Relaxed surfaces of Dy3CdO2B2H8FBr4 (P3)

Miller indices refer to the conventional cell with roughly a = 3.9 Å, c = 22.8 Å. A slab's termination, or an adsorbate's site, needn't be the most stable one. Unless it was free, the lattice is the bulk crystal's, which may come from another functional.

A (0001) slab (2 B, 4 Br, 1 Cd, 3 Dy, 1 F, 8 H and 2 O atoms), relaxed in r2SCAN+rVV10 with the first 8 atoms held:
21
Lattice="3.9327 0 0 -1.9664 3.4058 0 0 0 34.8715" pbc="T T F"
H 0 0 12.749
B 0 0 13.985
H 0.402 1.078 14.351
H -1.233 2.519 14.351
H 0.832 3.215 14.351
Br 1.966 1.135 17.162
Cd 0 2.271 18.753
Br 0 0 20.344
Br 0 0 7.68
Dy 1.966 1.135 9.542
O 0 2.271 10.077
O 1.966 1.135 11.758
Dy 0 2.271 12.285
H 1.966 0.01 23.071
H 0.992 1.698 23.071
H 2.941 1.698 23.071
B 0 2.271 23.442
H 0 2.271 24.66
F 0 0 25.093
Dy 1.966 1.135 25.197
Br 0 2.271 27.197

A (0001) slab (2 B, 4 Br, 1 Cd, 3 Dy, 1 F, 8 H and 2 O atoms), relaxed in r2SCAN+rVV10 with the first 10 atoms held:
21
Lattice="3.9327 0 0 -1.9664 3.4058 0 0 0 35.2229" pbc="T T F"
H 1.966 0.01 13.576
H 0.992 1.699 13.576
H 2.941 1.697 13.576
B 0 2.271 13.947
H 0 2.271 15.166
F 0 0 15.603
Dy 1.966 1.135 15.707
Br 0 2.271 17.709
Br 0 0 20.872
Dy 1.966 1.135 22.737
Br 1.966 1.135 7.669
Cd 0 2.271 9.261
Br 0 0 10.852
O 0 2.271 23.271
O 1.966 1.135 24.951
Dy 0 2.271 25.479
H 0 0 25.946
B 0 0 27.181
H 0.409 1.076 27.544
H -1.239 2.514 27.544
H 0.83 3.222 27.544

A (0001) slab (4 B, 8 Br, 2 Cd, 6 Dy, 2 F, 16 H and 4 O atoms), relaxed in r2SCAN+rVV10 with the first 22 atoms held:
42
Lattice="3.9327 0 0 -1.9664 3.4058 0 0 0 57.5656" pbc="T T F"
Br 1.966 1.135 17.162
Cd 0 2.271 18.753
Br 0 0 20.344
H 1.966 0.01 23.068
H 0.992 1.699 23.068
H 2.941 1.697 23.068
B 0 2.271 23.439
H 0 2.271 24.658
F 0 0 25.095
Dy 1.966 1.135 25.199
Br 0 2.271 27.201
Br 0 0 30.364
Dy 1.966 1.135 32.229
O 0 2.271 32.765
O 1.966 1.135 34.444
Dy 0 2.271 34.972
H 0 0 35.443
B 0 0 36.679
H 0.402 1.078 37.045
H -1.233 2.519 37.045
H 0.832 3.215 37.045
Br 1.966 1.135 39.856
Br 0 0 7.68
Dy 1.966 1.135 9.542
O 0 2.271 10.077
O 1.966 1.135 11.758
Dy 0 2.271 12.285
H 0 0 12.749
B 0 0 13.985
H 0.402 1.078 14.351
H -1.233 2.519 14.351
H 0.832 3.215 14.351
Cd 0 2.271 41.447
Br 0 0 43.038
H 1.966 0.01 45.765
H 0.992 1.698 45.765
H 2.941 1.698 45.765
B 0 2.271 46.136
H 0 2.271 47.354
F 0 0 47.788
Dy 1.966 1.135 47.891
Br 0 2.271 49.891

A (0001) slab (4 B, 8 Br, 2 Cd, 6 Dy, 2 F, 16 H and 4 O atoms), relaxed in r2SCAN+rVV10 with the first 22 atoms held:
42
Lattice="3.9327 0 0 -1.9664 3.4058 0 0 0 57.9171" pbc="T T F"
Br 0 2.271 17.709
Br 0 0 20.872
Dy 1.966 1.135 22.737
O 0 2.271 23.273
O 1.966 1.135 24.952
Dy 0 2.271 25.48
H 0 0 25.95
B 0 0 27.187
H 0.402 1.078 27.553
H -1.233 2.519 27.553
H 0.832 3.215 27.553
Br 1.966 1.135 30.364
Cd 0 2.271 31.955
Br 0 0 33.546
H 1.966 0.01 36.27
H 0.992 1.699 36.27
H 2.941 1.697 36.27
B 0 2.271 36.641
H 0 2.271 37.86
F 0 0 38.297
Dy 1.966 1.135 38.401
Br 0 2.271 40.403
Br 1.966 1.135 7.664
Cd 0 2.271 9.257
Br 0 0 10.848
H 1.966 0.01 13.584
H 0.992 1.698 13.584
H 2.941 1.698 13.584
B 0 2.271 13.955
H 0 2.271 15.173
F 0 0 15.606
Dy 1.966 1.135 15.711
Br 0 0 43.554
Dy 1.966 1.135 45.415
O 0 2.271 45.948
O 1.966 1.135 47.63
Dy 0 2.271 48.157
H 0 0 48.624
B 0 0 49.859
H 0.415 1.074 50.223
H -1.244 2.51 50.223
H 0.829 3.228 50.223
